Relaxed point defects in STeLa4O4 (P-3m1)

Each is one defect in a periodic cell, named by the atoms that it adds and removes. Nearby atoms may have rearranged, and its site needn't be the most stable one. Unless it was free, the lattice is the bulk crystal's, which may come from another functional.

O in place of one La atom (La27O29S7Te7, charge +1), loosely relaxed in r2SCAN:
70
Lattice="8.2142 7.1137 0 -2.0535 10.6705 0 0 0 14.5295" pbc="T T T"
S 0.017 7.06 0.043
S 2.074 3.566 0.05
S 4.124 7.125 0.056
S 2.036 10.655 0.051
S 6.148 10.664 0.054
S 4.121 14.226 0.078
S 6.166 17.741 0.051
La -0.009 2.373 1.869
La 2.063 5.906 1.91
La 6.18 5.921 1.894
La 0.004 9.431 1.862
La 4.099 9.482 1.908
La 2.06 13.05 1.866
La 6.18 13.017 1.888
O 0.003 11.831 2.487
O 0.01 4.724 2.553
O 4.133 4.75 2.574
O 2.066 8.262 2.588
O 6.153 8.297 2.552
O 4.098 11.868 2.564
O 6.174 15.379 2.57
O 0.008 2.345 4.324
O 6.179 5.921 4.332
O -0.002 9.463 4.297
O 4.113 9.511 4.345
O 6.176 13.028 4.325
O 2.024 13.054 4.312
O 2.061 5.863 4.369
La 0.021 11.777 4.754
La -0.002 4.744 4.909
La 4.14 4.754 4.889
La 2.055 8.276 4.935
La 6.14 8.284 4.863
La 4.107 11.896 4.872
La 6.189 15.378 4.9
O -0.049 3.82 7.245
Te -0.001 7.172 7.23
Te 2.068 10.796 7.246
Te 4.079 14.31 7.229
Te 4.115 7.136 7.253
Te 6.173 10.55 7.326
Te 0.007 0.252 7.374
Te 1.554 2.581 7.583
La 2.03 5.94 9.68
La 6.108 5.933 9.706
La 0.022 9.447 9.705
La 6.179 13.077 9.667
La 4.073 9.454 9.752
La 2.143 13.018 9.773
O 4.088 4.73 10.231
O 6.145 15.415 10.224
O 0.004 5.155 10.274
O 5.76 8.083 10.332
O 2.051 8.262 10.25
O 0.463 11.586 10.339
O 4.132 11.854 10.261
O 2.114 5.924 12.039
O 6.11 13.025 12.045
O 6.19 5.865 12.061
O -0.03 9.385 12.063
O 4.048 9.532 12.079
O 2.113 13.108 12.096
O 0.018 2.344 12.2
La 0.001 4.668 12.556
La 6.215 8.316 12.596
La -0.035 11.858 12.59
La 4.118 4.766 12.676
La 2.046 8.272 12.675
La 4.117 11.855 12.692
La 6.158 15.371 12.65

O in place of one La atom (La27O29S7Te7, charge +3), loosely relaxed in r2SCAN:
70
Lattice="8.2142 7.1137 0 -2.0535 10.6705 0 0 0 14.5295" pbc="T T T"
S 4.097 14.242 0.01
S -0.015 7.191 0.053
La 6.158 5.942 1.839
La 0.001 2.381 1.851
La 2.059 5.975 1.887
La -0.007 9.509 1.905
La 4.088 9.511 1.89
La 2.036 13.068 1.867
La 6.126 13.055 1.88
O -0.004 4.777 2.488
O 4.106 4.784 2.515
O 6.147 8.301 2.491
O 0.004 11.86 2.526
O 4.067 11.879 2.524
O 6.143 15.412 2.526
O 2.056 8.34 2.568
O 0.003 2.38 4.258
O 2.033 5.926 4.298
O 6.153 5.94 4.276
O -0.045 9.496 4.333
O 4.156 9.523 4.328
O 6.139 13.015 4.308
O 2.033 13.069 4.297
La 0.011 4.768 4.785
La 4.117 4.782 4.842
La 6.15 8.276 4.793
La 6.135 15.394 4.85
La 2.043 8.314 4.932
La 0.001 11.853 4.853
La 4.042 11.888 4.854
Te 4.108 7.144 7.231
Te 2.093 10.668 7.219
Te 4.063 14.212 7.227
Te 1.899 3.603 7.31
Te -0.13 7.041 7.266
Te 8.142 7.198 7.31
Te 7.439 9.912 7.596
La 6.087 5.919 9.644
La 0.016 9.489 9.636
La 2.047 13.005 9.628
La 2.095 5.96 9.677
La 4.048 9.465 9.658
La 6.09 13.096 9.692
O 4.03 4.761 10.212
O 2.051 8.286 10.214
O 4.159 11.886 10.192
O 6.12 15.38 10.208
O 5.751 8.095 10.284
O 0.374 11.632 10.288
O -0.022 3.091 10.449
O -0.025 4.591 10.385
O 0.014 2.623 11.874
O 6.129 5.893 12.024
O 1.992 5.975 12.01
O -0.024 9.441 12.009
O 4.039 9.557 12.018
O 2.105 13.089 12.012
O 6.185 13.088 12.018
La 6.052 8.286 12.541
La 0.082 11.838 12.544
La 4.088 4.747 12.637
La 2.033 8.342 12.644
La 4.106 11.882 12.641
La 6.131 15.464 12.631
La -0.01 4.906 12.824
S -0.006 0.08 14.457
S 2.037 3.571 14.519
S 4.089 7.147 14.511
S 2.036 10.7 14.524
S 6.153 10.682 14.519

O in place of one La atom (La27O29S7Te7, charge -1), loosely relaxed in r2SCAN:
70
Lattice="8.2142 7.1137 0 -2.0535 10.6705 0 0 0 14.5295" pbc="T T T"
S 2.067 3.576 0.067
S 0.001 7.1 0.056
S 4.111 7.136 0.062
S 2.028 10.678 0.059
S 6.12 10.687 0.065
S 4.098 14.229 0.083
S 6.152 17.759 0.061
La -0.021 2.377 1.902
La 2.038 5.929 1.937
La 6.157 5.944 1.921
La -0.005 9.49 1.92
La 4.092 9.491 1.94
La 2.04 13.041 1.924
La 6.152 13.039 1.924
O -0.019 4.756 2.572
O 4.11 4.752 2.567
O 2.039 8.297 2.586
O 6.127 8.302 2.573
O -0.01 11.863 2.562
O 4.092 11.858 2.588
O 6.162 15.413 2.566
O -0.034 2.375 4.261
O 2.037 5.902 4.339
O 6.162 5.936 4.329
O -0.016 9.518 4.326
O 4.096 9.486 4.346
O 2.031 13.046 4.332
O 6.156 13.056 4.331
La -0.032 4.745 4.935
La 4.115 4.734 4.9
La 6.126 8.308 4.934
La -0.04 11.878 4.913
La 6.178 15.417 4.902
La 2.035 8.304 4.958
La 4.1 11.865 4.951
O 0.525 2.095 7.013
Te 3.998 7.02 7.248
Te -0.018 7.145 7.244
Te 0.043 0.082 7.329
Te 2.019 3.489 7.333
Te 6.165 10.616 7.273
Te 2.039 10.716 7.256
Te 4.152 14.343 7.257
La 4.095 9.476 9.648
La 6.174 13.052 9.629
La 6.109 5.936 9.691
La 2.033 5.962 9.698
La 0.024 9.472 9.682
La 2.087 13.012 9.681
O 4.099 4.738 10.248
O 4.111 11.862 10.234
O 6.149 15.417 10.236
O -0.001 5.208 10.328
O 5.745 8.075 10.329
O 2.053 8.3 10.261
O 0.376 11.64 10.312
O 6.083 13.033 12.049
O 2.12 5.949 12.071
O 6.19 5.872 12.067
O -0.027 9.421 12.063
O 4.056 9.554 12.055
O 2.077 13.104 12.063
O -0.014 2.378 12.233
La -0.016 4.706 12.585
La 6.184 8.33 12.585
La -0.053 11.885 12.576
La 6.159 15.381 12.644
La 4.115 4.757 12.665
La 2.058 8.309 12.664
La 4.088 11.867 12.653

O in place of one La atom (La27O29S7Te7, charge -3), loosely relaxed in r2SCAN:
70
Lattice="8.2142 7.1137 0 -2.0535 10.6705 0 0 0 14.5295" pbc="T T T"
S 2.069 3.523 0.035
S 0.009 7.042 0.021
S 4.132 7.094 0.021
S 2.01 10.618 0.014
S 6.147 10.646 0.038
S 6.164 17.708 0.017
S 4.11 14.175 0.06
La 0.003 2.324 1.921
La 2.059 5.878 1.925
La 6.161 5.889 1.935
La -0.007 9.446 1.924
La 4.112 9.443 1.925
La 2.048 12.991 1.942
La 6.161 12.999 1.942
O 2.053 8.258 2.541
O 0.004 4.694 2.56
O 4.103 4.695 2.563
O 6.169 8.262 2.56
O -0.006 11.813 2.564
O 4.106 11.806 2.566
O 6.163 15.377 2.564
O 0.002 2.329 4.308
O 2.059 5.894 4.302
O 6.156 5.887 4.314
O 0.007 9.444 4.304
O 4.105 9.437 4.306
O 2.055 12.999 4.32
O 6.156 13 4.314
La 2.05 8.261 4.934
La 0 4.692 4.972
La 4.09 4.694 4.969
La 6.179 8.265 4.975
La -0.01 11.824 4.985
La 4.121 11.805 4.975
La 6.161 15.394 4.971
Te 2.023 3.51 7.235
Te 0.005 7.062 7.182
Te 4.124 7.097 7.188
Te 2.052 10.616 7.19
Te 6.201 10.618 7.227
Te -2.047 10.661 7.221
Te 4.085 14.196 7.207
La 2.151 5.934 9.545
La 6.087 13.04 9.537
La 6.169 5.933 9.555
La 0.007 9.368 9.564
La 4.138 9.478 9.559
La 1.992 12.979 9.552
O 4.158 4.71 10.163
O 0.015 4.939 10.195
O 2.146 8.288 10.164
O 4.051 11.859 10.162
O 6.078 15.374 10.162
O 5.772 8.06 10.283
O 0.377 11.522 10.267
O 0.008 6.381 10.63
O 2.225 5.848 12.017
O 6.234 5.848 12.014
O -0.032 9.321 11.984
O 4.066 9.509 12.008
O 6.011 12.909 12.019
O 2.023 13.061 11.993
O 0.003 2.382 12.159
La 2.057 8.219 12.542
La 6.198 8.29 12.519
La -0.054 11.819 12.499
La -0.001 4.688 12.602
La 4.166 4.706 12.582
La 4.036 11.811 12.585
La 6.167 15.296 12.555

O in place of one La atom (La27O29S7Te7, charge -5), loosely relaxed in r2SCAN:
70
Lattice="8.2142 7.1137 0 -2.0535 10.6705 0 0 0 14.5295" pbc="T T T"
La 6.16 5.952 1.908
La -0.02 9.41 1.898
La 4.056 9.474 1.905
La 6.11 13.029 1.897
La 2.061 5.833 1.984
La 1.976 13.061 1.98
O 4.221 4.781 2.47
O 2.021 8.314 2.469
O 4.095 11.827 2.486
O 6.11 15.366 2.49
O -0.043 5.297 2.572
O 5.691 8.062 2.606
O 0.447 11.514 2.585
O 2.057 3.569 3.827
O 6.198 5.846 4.346
O -0.113 9.344 4.305
O 4.009 9.526 4.344
O 6.056 13.027 4.319
O 2.176 6.176 4.368
O 2.293 13.02 4.374
O -0.264 2.237 4.55
La 0.137 4.56 4.735
La -0.12 12.083 4.726
La 3.969 4.653 4.869
La 6.053 8.219 4.894
La 1.975 8.371 4.911
La 4.137 11.829 4.935
La 6.123 15.349 4.907
Te -0.026 7.044 7.273
Te 4.055 7.08 7.312
Te 8.189 7.093 7.29
Te 6.167 10.644 7.313
Te 1.974 10.7 7.281
Te 4.063 14.215 7.312
Te 2.024 3.531 7.357
La 6.133 5.916 9.548
La -0.036 9.466 9.529
La 4.081 9.468 9.53
La 6.136 13.014 9.547
La -0.03 2.34 9.562
La 2.014 5.903 9.554
La 2.019 13.021 9.561
O -0.033 4.709 10.203
O 4.075 4.728 10.177
O 2.018 8.288 10.157
O 6.134 8.286 10.193
O -0.039 11.833 10.199
O 4.079 11.832 10.169
O 6.134 15.395 10.165
O -0.032 2.346 11.949
O 2.019 5.921 11.912
O 6.138 5.914 11.915
O -0.023 9.462 11.902
O 4.073 9.459 11.901
O 2.023 13.025 11.918
O 6.131 13.019 11.914
La -0.03 4.702 12.62
La 4.073 4.73 12.576
La 2.022 8.288 12.554
La 6.145 8.29 12.613
La -0.043 11.846 12.616
La 4.08 11.833 12.573
La 6.137 15.397 12.566
S 2.089 3.572 14.411
S -0.017 7.094 14.389
S 4.062 7.099 14.404
S 2.027 10.652 14.391
S 6.072 10.68 14.411
S 4.069 14.211 14.418
S 6.146 17.699 14.408

O in place of one La atom (La27O29S7Te7, charge +2, atomic moments summing to 0.6 μB), loosely relaxed in r2SCAN:
70
Lattice="8.2142 7.1137 0 -2.0535 10.6705 0 0 0 14.5295" pbc="T T T"
S 4.117 14.229 0.014
S -0.004 7.172 0.051
La 0.001 2.38 1.88
La 2.06 5.948 1.914
La 6.17 5.926 1.86
La -0.01 9.515 1.919
La 4.089 9.494 1.886
La 2.059 13.046 1.883
La 6.156 13.044 1.91
O 0.007 4.758 2.525
O 4.12 4.754 2.522
O 6.143 8.29 2.496
O 0.007 11.873 2.538
O 4.108 11.851 2.539
O 6.161 15.411 2.539
O 2.035 8.33 2.562
O -0.014 2.372 4.286
O 2.056 5.925 4.302
O 6.18 5.92 4.298
O 4.122 9.484 4.313
O 2.084 13.029 4.295
O 6.163 13.028 4.325
O -0.054 9.522 4.353
La 6.123 8.264 4.815
La 0.028 4.743 4.877
La 4.13 4.725 4.877
La 2.035 8.3 4.931
La 4.098 11.84 4.885
La 0.012 11.89 4.889
La 6.155 15.399 4.888
Te 2.077 3.622 7.246
Te 4.081 7.054 7.235
Te 2.046 10.67 7.223
Te -0.063 7.089 7.289
Te 4.163 14.186 7.252
Te 6.63 10.25 7.44
Te 8.078 7.755 7.46
La 2.098 5.918 9.64
La 6.114 5.912 9.622
La 0.015 9.49 9.626
La 4.051 9.463 9.617
La 2.059 13.026 9.586
La 6.123 13.042 9.649
O 4.062 4.761 10.212
O 2.023 8.262 10.204
O 4.163 11.886 10.185
O 6.14 15.378 10.187
O 5.702 8.054 10.3
O 0.423 11.622 10.298
O -0.039 3.074 10.386
O 0.014 4.568 10.373
O 0.005 2.596 11.802
O 2 5.95 11.999
O 6.158 5.875 12.017
O -0.024 9.437 12.006
O 4.034 9.555 12.007
O 2.118 13.095 12.006
O 6.213 13.061 11.991
La 6.044 8.271 12.534
La 0.104 11.832 12.536
La 4.106 4.74 12.626
La 2.03 8.324 12.621
La 4.118 11.878 12.621
La 6.148 15.442 12.613
La 0.002 4.881 12.817
S 0.001 0.074 14.454
S 2.042 3.556 14.515
S 4.091 7.13 14.51
S 2.044 10.689 14.52
S 6.168 10.668 14.512

O in place of one La atom (La27O29S7Te7, charge -2, atomic moments summing to 0.6 μB), loosely relaxed in r2SCAN:
70
Lattice="8.2142 7.1137 0 -2.0535 10.6705 0 0 0 14.5295" pbc="T T T"
S 2.066 3.58 0.062
S -0.007 7.108 0.052
S 4.104 7.142 0.052
S 2.02 10.682 0.053
S 6.115 10.694 0.063
S 4.093 14.23 0.084
S 6.143 17.757 0.058
La -0.016 2.376 1.916
La 2.034 5.933 1.939
La 6.15 5.944 1.937
La -0.013 9.5 1.935
La 4.092 9.494 1.947
La 2.037 13.037 1.947
La 6.147 13.04 1.943
O -0.016 11.865 2.547
O -0.017 4.763 2.57
O 4.1 4.753 2.569
O 2.04 8.304 2.576
O 6.125 8.301 2.568
O 4.098 11.852 2.596
O 6.155 15.415 2.572
O -0.054 2.39 4.263
O 2.042 5.922 4.327
O 6.158 5.931 4.33
O -0.013 9.487 4.329
O 4.089 9.482 4.346
O 2.052 13.056 4.338
O 6.153 13.05 4.34
La 4.114 4.739 4.925
La 6.171 15.416 4.933
La -0.025 4.736 4.958
La 2.034 8.299 4.962
La 6.14 8.315 4.953
La -0.011 11.862 4.976
La 4.107 11.854 4.986
O 0.963 1.874 6.931
Te 2.051 3.639 7.304
Te 4.022 7.024 7.262
Te -0.021 7.137 7.257
Te 8.149 7.096 7.315
Te 6.172 10.618 7.27
Te 2.043 10.704 7.266
Te 4.143 14.321 7.263
La -0.005 9.487 9.649
La 4.091 9.491 9.622
La 6.166 13.046 9.613
La 6.095 5.93 9.679
La 2.021 5.983 9.689
La 2.057 13.025 9.651
O 4.092 11.877 10.228
O 6.138 15.41 10.237
O 4.084 4.743 10.252
O -0.006 5.221 10.341
O 5.718 8.069 10.337
O 2.038 8.321 10.252
O 0.365 11.642 10.315
O 4.046 9.566 12.048
O 6.071 13.029 12.049
O 6.186 5.872 12.068
O 2.116 5.963 12.071
O -0.044 9.427 12.052
O 2.06 13.112 12.056
O -0.025 2.384 12.229
La -0.025 4.716 12.589
La 2.044 8.327 12.649
La 6.172 8.334 12.583
La -0.061 11.886 12.572
La 4.071 11.876 12.644
La 6.152 15.382 12.637
La 4.108 4.76 12.661

S in place of one La atom (La27O28S8Te7, charge -1), loosely relaxed in r2SCAN:
70
Lattice="8.2142 7.1137 0 -2.0535 10.6705 0 0 0 14.5295" pbc="T T T"
S -0.006 7.078 0.039
S 4.113 7.157 0.041
S 2.025 10.684 0.039
S 6.131 10.676 0.029
S 6.149 17.772 0.042
S 2.056 3.573 0.055
S 4.097 14.24 0.071
La -0.023 2.379 1.904
La 2.03 5.93 1.916
La 6.162 5.964 1.897
La -0.011 9.476 1.89
La 4.079 9.501 1.911
La 6.138 13.031 1.887
La 2.045 13.055 1.904
O 4.123 4.772 2.55
O -0.01 11.859 2.548
O 6.156 15.412 2.541
O -0.035 4.729 2.563
O 2.023 8.291 2.567
O 6.14 8.339 2.565
O 4.08 11.866 2.571
O -0.001 2.359 4.344
O 2.04 5.889 4.319
O 6.172 5.953 4.314
O -0.037 9.513 4.301
O 4.063 9.493 4.308
O 1.999 13.081 4.31
O 6.136 13.074 4.294
La -0.065 4.764 4.926
La 4.145 4.766 4.879
La 2.023 8.301 4.947
La 6.09 8.345 4.927
La -0.012 11.862 4.871
La 6.174 15.39 4.875
La 4.071 11.87 4.955
Te 4.035 7.046 7.211
Te -0.044 7.142 7.215
Te 1.975 10.725 7.203
Te 6.125 10.658 7.177
Te 4.133 14.335 7.212
Te 1.964 3.63 7.327
Te 8.106 7.162 7.341
S 0.717 1.969 8.577
La 4.079 9.501 9.595
La 2.085 13.017 9.648
La 6.18 13.044 9.578
La 6.081 5.919 9.664
La 2.035 5.981 9.668
La 0.02 9.46 9.656
O 4.078 4.75 10.226
O 2.037 8.302 10.223
O 4.108 11.896 10.183
O 6.128 15.404 10.205
O 0.008 5.173 10.276
O 5.748 8.089 10.266
O 0.731 11.429 10.498
O 6.183 5.894 12.037
O 2.099 5.963 12.047
O 4.059 9.564 12.003
O 6.092 13.008 12.012
O 0.039 2.344 12.147
O -0.068 9.349 12.067
O 2.112 13.175 12.065
La -0.01 4.689 12.538
La 6.196 8.342 12.524
La 4.109 4.781 12.648
La 2.044 8.32 12.629
La -0.007 11.859 12.606
La 4.077 11.877 12.606
La 6.144 15.361 12.613

S in place of one La atom (La27O28S8Te7, charge -3), loosely relaxed in r2SCAN:
70
Lattice="8.2142 7.1137 0 -2.0535 10.6705 0 0 0 14.5295" pbc="T T T"
S -0.005 0.059 0.04
S 4.119 7.146 0.022
S 0.004 7.166 0.049
S 2.052 10.706 0.025
S 4.11 14.26 0.073
La -0.004 2.398 1.921
La 2.046 5.948 1.932
La 6.165 5.961 1.943
La -0.005 9.532 1.936
La 4.121 9.512 1.925
La 2.05 13.069 1.939
La 6.165 13.073 1.942
O 4.084 4.767 2.549
O 2.062 8.327 2.537
O 4.122 11.872 2.545
O -0.001 4.769 2.556
O 6.157 8.335 2.559
O 0.001 11.897 2.561
O 6.167 15.45 2.561
O -0.005 2.401 4.308
O 6.157 5.949 4.309
O 2.046 5.959 4.298
O 0.005 9.517 4.303
O 4.103 9.51 4.296
O 2.067 13.07 4.307
O 6.161 13.077 4.308
La 2.054 8.328 4.933
La -0.006 4.756 4.984
La 4.089 4.763 4.97
La 6.168 8.333 4.981
La -0.012 11.902 4.982
La 4.125 11.875 4.967
La 6.164 15.467 4.973
Te -0.008 0.066 7.237
Te 2.036 3.566 7.222
Te 4.102 7.144 7.179
Te 0.007 7.153 7.207
Te 2.036 10.699 7.167
Te 6.173 10.674 7.226
Te 4.119 14.266 7.203
La 4.035 9.548 9.549
La 2.081 13.075 9.543
La 2.089 5.956 9.567
La 6.166 5.972 9.57
La -0.031 9.496 9.567
La 6.193 13.058 9.565
O 4.119 4.758 10.18
O 2.029 8.311 10.158
O 4.143 11.946 10.18
O 6.137 15.404 10.191
O 0.031 5.285 10.33
O 5.408 7.946 10.329
O 0.738 11.459 10.332
S 0.009 2.492 10.889
O -0.005 0.845 11.348
O 6.143 5.838 12.039
O 2.133 6.004 12.028
O 0.008 9.366 12.04
O 4.012 9.628 12.006
O 2.125 13.14 12.023
O 6.119 13.119 12.042
La 6.061 8.242 12.494
La 0.093 11.775 12.5
La 4.108 4.749 12.586
La 0.01 4.971 12.582
La 2.075 8.345 12.559
La 4.114 11.922 12.578
La 6.14 15.483 12.582
S 2.007 3.553 14.498
S 6.208 10.677 14.492

S in place of one La atom (La27O28S8Te7, charge -5), loosely relaxed in r2SCAN:
70
Lattice="8.2142 7.1137 0 -2.0535 10.6705 0 0 0 14.5295" pbc="T T T"
S 2.046 3.549 0.025
S -0.036 7.046 0.018
S 1.965 10.666 0.022
S 4.071 7.104 0.063
S 6.069 10.689 0.081
S 4.064 14.212 0.075
S 6.129 17.682 0.069
La -0.041 2.343 1.861
La 2.02 5.899 1.887
La 6.131 5.91 1.912
La -0.045 9.46 1.896
La 4.075 9.472 1.906
La 2.017 13.02 1.905
La 6.123 13.016 1.916
O -0.027 4.709 2.534
O 4.071 4.721 2.541
O 2.017 8.285 2.522
O 6.131 8.288 2.543
O -0.039 11.84 2.532
O 4.066 11.833 2.559
O 6.133 15.384 2.563
O -0.039 2.342 4.259
O 2.026 5.929 4.258
O 6.148 5.924 4.29
O -0.023 9.465 4.273
O 4.085 9.462 4.286
O 2.041 13.019 4.278
O 6.13 13.018 4.291
La -0.022 4.705 4.932
La 4.067 4.727 4.926
La 2.024 8.284 4.905
La -0.03 11.855 4.932
La 6.14 15.415 4.95
La 6.153 8.291 4.954
La 4.095 11.835 4.955
Te 2.047 3.542 7.075
Te -0.006 7.078 7.122
Te 2.024 10.641 7.135
Te 0.03 0.033 7.193
Te 4.081 7.124 7.156
Te 6.183 10.637 7.215
Te 4.063 14.23 7.156
La 2.059 5.879 9.548
La 6.166 6.004 9.547
La 1.982 13.019 9.547
La 6.094 13.082 9.537
La 0.012 9.314 9.56
La 4.059 9.506 9.571
O 4.287 4.811 10.111
O 2.076 8.28 10.134
O 4.103 11.849 10.142
O 6.058 15.389 10.147
O 5.715 8.12 10.274
O 0.781 11.248 10.345
O -0.061 5.868 10.386
S 1.608 3.332 10.601
O 6.195 5.876 12.02
O 2.211 6.074 12.048
O -0.143 9.31 12.001
O 3.986 9.53 12.007
O 5.999 12.977 12.016
O 2.18 13.076 12.029
La 0.007 4.688 12.438
La -0.095 11.898 12.418
O -0.237 2.241 12.453
La 4.049 4.702 12.479
La 1.989 8.302 12.542
La 6.069 8.26 12.578
La 4.04 11.838 12.574
La 6.096 15.329 12.564

S in place of one La atom (La27O28S8Te7, charge -2, atomic moments summing to 0.6 μB), loosely relaxed in r2SCAN:
70
Lattice="8.2142 7.1137 0 -2.0535 10.6705 0 0 0 14.5295" pbc="T T T"
S -0.013 7.097 0.043
S 4.107 7.161 0.043
S 2.01 10.695 0.045
S 6.125 10.682 0.042
S 2.048 3.572 0.062
S 8.199 7.104 0.051
S 4.083 14.227 0.08
La 0.001 2.372 1.949
La 2.032 5.94 1.918
La 6.159 5.954 1.902
La -0.015 9.509 1.934
La 4.087 9.501 1.923
La 6.142 13.028 1.905
La 2.027 13.037 1.951
O 4.105 4.756 2.536
O 6.158 15.41 2.538
O -0.02 4.734 2.568
O 2.027 8.316 2.557
O 6.153 8.331 2.566
O -0.02 11.868 2.586
O 4.089 11.855 2.579
O 2.042 5.938 4.29
O 6.164 5.942 4.286
O -0.019 9.513 4.33
O 4.085 9.48 4.309
O 2.031 13.049 4.34
O 6.148 13.046 4.299
O 0.001 2.37 4.372
La -0.038 4.765 4.948
La 4.146 4.759 4.881
La 2.031 8.299 4.947
La 6.116 8.336 4.938
La 6.166 15.39 4.89
La -0.009 11.866 5.038
La 4.112 11.851 4.976
Te 2.145 3.948 7.228
Te 7.911 6.891 7.247
Te 4.035 7.043 7.228
Te -0.036 7.173 7.23
Te 2.117 10.646 7.214
Te 6.2 10.62 7.25
Te 4.11 14.274 7.221
S 1.228 1.684 7.815
La -0.031 9.507 9.626
La 4.099 9.51 9.605
La 2.01 13.029 9.617
La 6.157 13.044 9.588
La 6.055 5.898 9.689
La 2.01 6.025 9.698
O 2.02 8.361 10.232
O 4.063 11.908 10.194
O 6.117 15.397 10.224
O 4.048 4.745 10.254
O -0.011 5.219 10.318
O 5.711 8.059 10.313
O 0.533 11.534 10.438
O 4.048 9.579 12.026
O 6.067 13.015 12.031
O 6.169 5.872 12.073
O 2.094 5.988 12.078
O -0.078 9.386 12.055
O 2.065 13.153 12.058
O -0.008 2.37 12.183
La -0.029 4.705 12.561
La 2.027 8.347 12.631
La 6.177 8.337 12.552
La -0.049 11.878 12.599
La 4.051 11.892 12.608
La 6.137 15.369 12.623
La 4.087 4.768 12.661

Te in place of one La atom (La27O28S7Te8, charge +1), loosely relaxed in r2SCAN:
70
Lattice="8.2142 7.1137 0 -2.0535 10.6705 0 0 0 14.5295" pbc="T T T"
S 2.053 3.573 0.037
S 0.006 7.087 0.034
S 4.123 7.132 0.034
S -2.045 10.661 0.038
S 2.026 10.675 0.034
S 6.147 10.668 0.037
S 4.105 14.23 0.044
La -0.005 2.374 1.9
La 2.054 5.939 1.902
La 6.177 5.943 1.873
La 0.002 9.475 1.9
La 4.093 9.484 1.9
La 6.155 13.022 1.869
La 2.031 13.059 1.866
O 4.129 4.774 2.543
O 4.069 11.868 2.537
O 6.164 15.381 2.545
O -0.004 4.731 2.568
O 2.049 8.299 2.587
O 6.169 8.313 2.571
O -0.018 11.862 2.562
O 2.046 5.893 4.331
O 6.187 5.945 4.308
O -0.036 9.503 4.325
O 4.13 9.503 4.324
O 6.147 13.014 4.302
O 2.022 13.069 4.296
O -0.003 2.375 4.408
La 4.037 11.888 4.849
La -0.004 4.771 4.883
La 4.155 4.789 4.856
La 6.129 8.301 4.887
La 0.017 11.837 4.874
La 6.157 15.35 4.858
La 2.048 8.299 4.957
Te 4.097 7.065 7.223
Te -0.049 7.151 7.222
Te 2.108 10.686 7.22
Te 4.089 14.226 7.212
Te 2.105 3.58 7.34
Te -2.03 10.624 7.349
Te 6.062 10.713 7.343
Te -0.01 2.391 8.653
La 6.106 5.905 9.663
La 2.043 5.965 9.669
La 0.049 9.463 9.678
La 4.078 9.452 9.675
La 2.105 12.996 9.667
La 6.168 13.102 9.667
O 4.095 4.73 10.224
O -0.004 5.068 10.219
O 5.885 8.135 10.219
O 0.303 11.678 10.235
O 4.124 11.851 10.228
O 6.157 15.43 10.226
O 2.058 8.291 10.253
O 2.093 5.933 12.029
O 6.179 5.888 12.028
O -0.011 9.434 12.036
O 4.079 9.515 12.031
O 6.115 13.046 12.03
O 2.079 13.078 12.032
O 0.002 2.369 12.145
La -0.005 4.682 12.55
La 4.111 4.746 12.634
La 6.213 8.323 12.552
La -0.045 11.882 12.556
La 4.098 11.857 12.639
La 6.162 15.404 12.639
La 2.056 8.294 12.666

Te in place of one La atom (La27O28S7Te8, charge -1), loosely relaxed in r2SCAN:
70
Lattice="8.2142 7.1137 0 -2.0535 10.6705 0 0 0 14.5295" pbc="T T T"
S 2.049 3.554 0.001
S -0.003 7.111 0.009
S 2.042 10.672 0.013
S 4.096 14.223 0.016
La -0.014 2.364 1.928
La 2.043 5.922 1.938
La 6.153 5.93 1.927
La -0.014 9.478 1.931
La 4.101 9.477 1.937
La 2.043 13.034 1.946
La 6.142 13.044 1.937
O -0.018 4.742 2.549
O 4.095 4.741 2.55
O 2.044 8.286 2.55
O 6.152 8.296 2.555
O -0.013 11.843 2.553
O 4.097 11.846 2.56
O 6.147 15.422 2.553
O -0.009 2.37 4.309
O 2.04 5.912 4.323
O 6.13 5.908 4.312
O -0.006 9.471 4.313
O 4.08 9.472 4.315
O 2.029 13.048 4.328
O 6.146 13.043 4.314
La -0.04 4.735 4.95
La 4.099 4.743 4.941
La 2.04 8.293 4.954
La 6.155 8.3 4.977
La -0.027 11.836 4.955
La 4.103 11.841 4.974
La 6.142 15.423 4.968
Te -0.007 7.089 7.24
Te 4.084 7.102 7.226
Te 8.208 7.135 7.221
Te 6.158 10.649 7.226
Te 2.019 10.679 7.24
Te 4.073 14.223 7.235
Te 2.011 3.535 7.253
La 6.179 5.961 9.546
La -0.028 9.446 9.537
La 4.104 9.487 9.545
La 6.115 13.023 9.533
La 2.107 5.921 9.581
La 2.036 13.073 9.587
Te 0.755 2.839 9.902
O -0.068 4.833 10.189
O 4.165 4.771 10.189
O 2.044 8.284 10.181
O 0.099 11.705 10.212
O 4.09 11.9 10.187
O 6.172 15.382 10.18
O 5.751 8.084 10.287
O 0.026 2.396 11.955
O 2.05 5.942 11.974
O 6.198 5.874 12.007
O -0.001 9.464 11.982
O 4.054 9.553 11.992
O 2.059 13.045 11.988
O 6.167 13.031 11.977
La 6.115 8.281 12.519
La 4.116 4.741 12.579
La -0.001 4.785 12.631
La 2.052 8.317 12.572
La 0.032 11.828 12.61
La 4.11 11.863 12.587
La 6.158 15.403 12.577
S -0.002 0.012 14.513
S 4.104 7.116 14.514
S 6.166 10.666 14.52
